Relaxed structures: P4/nmm HfSiS(001) on Fm-3m BaS(100)

8 cells of HfSiS(001) on 5 of BaS(100), with [1-10] along [01-3]; the film is strained by +1.6% and +1.6% in the plane and −0.9% along its normal. The learned potential PET-MAD placed the film on the substrate, for up to three pairs of terminations. DFT then relaxed up to 6 Å on each side of the interface, with the rest of the substrate held and the rest of the film rigid, and the same atoms of each slab alone.

The interface (30 Ba, 32 Hf, 62 S and 32 Si atoms), relaxed in r2SCAN+rVV10:
156
Lattice="4.517 9.034 0 -9.034 4.517 0 0 0 48" pbc="T T F"
Ba -2.255 2.259 7.392
S -9.032 4.519 7.398
S -4.515 4.519 7.398
S 0.002 4.519 7.398
Ba -6.772 6.776 7.392
Ba -2.255 6.776 7.392
Ba 2.262 6.776 7.392
S -4.515 9.036 7.398
S 0.002 9.036 7.398
Ba -2.255 11.293 7.392
S -2.257 2.264 10.523
Ba -9.03 4.521 10.532
Ba -4.513 4.521 10.532
Ba 0.004 4.521 10.532
S -6.774 6.781 10.523
S -2.257 6.781 10.523
S 2.26 6.781 10.523
Ba -4.513 9.038 10.532
Ba 0.004 9.038 10.532
S -2.257 11.298 10.523
S 0 0 13.74
Ba -2.259 2.259 13.74
S -4.517 4.517 13.74
S 0 4.517 13.74
Ba -6.775 6.776 13.74
Ba -2.259 6.776 13.74
Ba 2.259 6.776 13.74
S -4.517 9.034 13.74
S 0 9.034 13.74
Ba -2.258 11.293 13.74
Ba 0 0 16.934
S -2.259 2.259 16.934
Ba -4.517 4.517 16.934
Ba 0 4.517 16.934
S -6.775 6.776 16.934
S -2.259 6.776 16.934
S 2.259 6.776 16.934
Ba -4.517 9.034 16.934
Ba 0 9.034 16.934
S -2.258 11.293 16.934
Ba -2.258 2.259 20.121
Ba -6.778 6.772 20.14
Ba -2.254 6.773 20.138
Ba 2.256 6.779 20.141
S -4.516 9.035 20.106
Ba -2.255 11.297 20.14
S -4.517 4.524 20.16
S 0.007 4.518 20.157
S -0.006 9.034 20.159
S -4.516 13.546 20.157
S -2.258 2.256 23.203
Ba -4.516 9.036 23.242
Ba -4.515 4.538 23.327
Ba 0.02 4.516 23.323
S 2.248 6.731 23.296
S -6.731 6.767 23.292
S -2.245 6.819 23.287
Ba -0.018 9.034 23.327
S -2.302 11.308 23.291
Ba -4.517 13.533 23.325
S 1.071 3.468 26.54
S -6.779 4.558 26.522
S -3.429 5.635 26.542
S -0.004 6.822 26.522
S 3.42 8.005 26.54
S -4.519 9.077 26.537
S -1.076 10.17 26.542
S -2.262 2.307 26.614
Hf -0.008 1.19 27.55
Hf 2.243 5.707 27.493
Hf -5.665 6.806 27.495
Hf -2.249 7.933 27.497
Hf -3.375 11.348 27.495
Hf -4.516 3.416 27.552
Hf -1.149 4.558 27.55
Hf 1.141 9.084 27.551
Si -5.091 5.13 29.638
Si 0.565 5.133 29.637
Si -7.339 6.261 29.638
Si -1.702 6.26 29.639
Si -3.961 7.383 29.621
Si 1.696 7.379 29.638
Si -6.216 8.518 29.62
Si -0.571 8.508 29.638
Si -2.825 9.639 29.621
Si -5.081 10.774 29.62
Si -1.703 11.896 29.639
Si -3.95 13.027 29.637
Si -0.568 2.874 29.654
Si -2.832 3.998 29.655
Si 2.826 9.643 29.654
Si 0.561 10.767 29.655
Hf -2.262 2.303 31.791
Hf 1.126 3.433 31.791
Hf -6.779 4.562 31.791
Hf -3.391 5.691 31.791
Hf -0.004 6.82 31.791
Hf 3.384 7.95 31.791
Hf -4.521 9.079 31.791
Hf -1.133 10.208 31.791
S -0.004 1.174 32.661
S -4.521 3.432 32.661
S -1.133 4.561 32.661
S 2.255 5.691 32.661
S -5.65 6.82 32.661
S -2.262 7.949 32.661
S 1.126 9.079 32.661
S -3.391 11.337 32.661
S -2.262 2.302 34.577
S 1.126 3.431 34.577
S -6.779 4.561 34.577
S -3.391 5.69 34.577
S -0.004 6.819 34.577
S 3.384 7.948 34.577
S -4.521 9.078 34.577
S -1.133 10.207 34.577
Hf -0.004 1.172 35.448
Hf -4.521 3.431 35.448
Hf -1.133 4.56 35.448
Hf 2.255 5.689 35.448
Hf -5.65 6.818 35.448
Hf -2.262 7.948 35.448
Hf 1.126 9.077 35.448
Hf -3.391 11.335 35.448
Si -0.57 2.867 37.563
Si -2.829 3.998 37.564
Si -5.087 5.125 37.563
Si 0.559 5.127 37.564
Si -7.346 6.257 37.564
Si -1.7 6.255 37.563
Si -3.958 7.386 37.564
Si 1.688 7.384 37.563
Si -6.217 8.513 37.563
Si -0.571 8.515 37.564
Si -2.829 9.642 37.563
Si 2.817 9.644 37.564
Si -5.088 10.774 37.564
Si 0.559 10.772 37.563
Si -1.7 11.903 37.564
Si -3.958 13.03 37.563
Hf -2.262 2.304 39.672
Hf 1.126 3.433 39.672
Hf -6.779 4.562 39.672
Hf -3.391 5.692 39.672
Hf -0.003 6.821 39.672
Hf 3.384 7.95 39.672
Hf -4.521 9.079 39.672
Hf -1.133 10.209 39.672
S -0.004 1.175 40.627
S -4.521 3.433 40.627
S -1.133 4.562 40.627
S 2.255 5.692 40.627
S -5.65 6.821 40.627
S -2.263 7.95 40.627
S 1.125 9.079 40.627
S -3.392 11.338 40.627

The strained slab of P4/nmm HfSiS(001) alone (32 Hf, 32 S and 32 Si atoms), relaxed in r2SCAN+rVV10:
96
Lattice="4.517 9.034 0 -9.034 4.517 0 0 0 28" pbc="T T F"
S -2.26 2.3 6.919
S 1.128 3.429 6.919
S -6.777 4.558 6.919
S -3.389 5.688 6.919
S -0.001 6.817 6.919
S 3.386 7.946 6.919
S -4.518 9.075 6.919
S -1.131 10.205 6.919
Hf -0.001 1.17 7.899
Hf -4.518 3.429 7.899
Hf -1.131 4.558 7.899
Hf 2.257 5.687 7.899
Hf -5.648 6.817 7.899
Hf -2.26 7.946 7.899
Hf 1.128 9.075 7.899
Hf -3.389 11.334 7.899
Si -0.566 2.864 10.017
Si -2.825 3.994 10.017
Si -5.083 5.123 10.017
Si 0.563 5.123 10.017
Si -7.341 6.252 10.017
Si -1.695 6.252 10.017
Si -3.954 7.381 10.017
Si 1.693 7.381 10.017
Si -6.212 8.511 10.017
Si -0.566 8.511 10.017
Si -2.824 9.64 10.017
Si 2.822 9.64 10.017
Si -5.083 10.769 10.017
Si 0.563 10.769 10.017
Si -1.695 11.898 10.017
Si -3.954 13.028 10.017
Hf -2.26 2.3 12.172
Hf 1.128 3.429 12.172
Hf -6.777 4.558 12.172
Hf -3.389 5.687 12.172
Hf -0.001 6.817 12.172
Hf 3.386 7.946 12.172
Hf -4.518 9.075 12.172
Hf -1.131 10.204 12.172
S -0.001 1.17 13.042
S -4.518 3.429 13.042
S -1.13 4.558 13.042
S 2.257 5.687 13.042
S -5.647 6.816 13.042
S -2.26 7.946 13.042
S 1.128 9.075 13.042
S -3.389 11.333 13.042
S -2.26 2.298 14.958
S 1.128 3.428 14.958
S -6.777 4.557 14.958
S -3.389 5.686 14.958
S -0.001 6.815 14.958
S 3.386 7.945 14.958
S -4.518 9.074 14.958
S -1.13 10.203 14.958
Hf -0.001 1.168 15.829
Hf -4.518 3.427 15.829
Hf -1.13 4.556 15.829
Hf 2.257 5.685 15.829
Hf -5.647 6.814 15.829
Hf -2.26 7.944 15.829
Hf 1.128 9.073 15.829
Hf -3.389 11.332 15.829
Si -0.568 2.863 17.944
Si -2.827 3.994 17.945
Si -5.085 5.122 17.944
Si 0.561 5.124 17.945
Si -7.344 6.253 17.945
Si -1.697 6.251 17.944
Si -3.956 7.382 17.945
Si 1.69 7.38 17.944
Si -6.214 8.509 17.944
Si -0.568 8.511 17.945
Si -2.827 9.639 17.944
Si 2.819 9.641 17.945
Si -5.085 10.77 17.945
Si 0.561 10.768 17.944
Si -1.697 11.899 17.945
Si -3.956 13.026 17.944
Hf -2.26 2.3 20.053
Hf 1.128 3.429 20.053
Hf -6.777 4.559 20.053
Hf -3.389 5.688 20.053
Hf -0.001 6.817 20.053
Hf 3.387 7.946 20.053
Hf -4.518 9.076 20.053
Hf -1.13 10.205 20.053
S -0.002 1.171 21.008
S -4.519 3.429 21.008
S -1.131 4.559 21.008
S 2.257 5.688 21.008
S -5.648 6.817 21.008
S -2.26 7.946 21.008
S 1.128 9.076 21.008
S -3.389 11.334 21.008
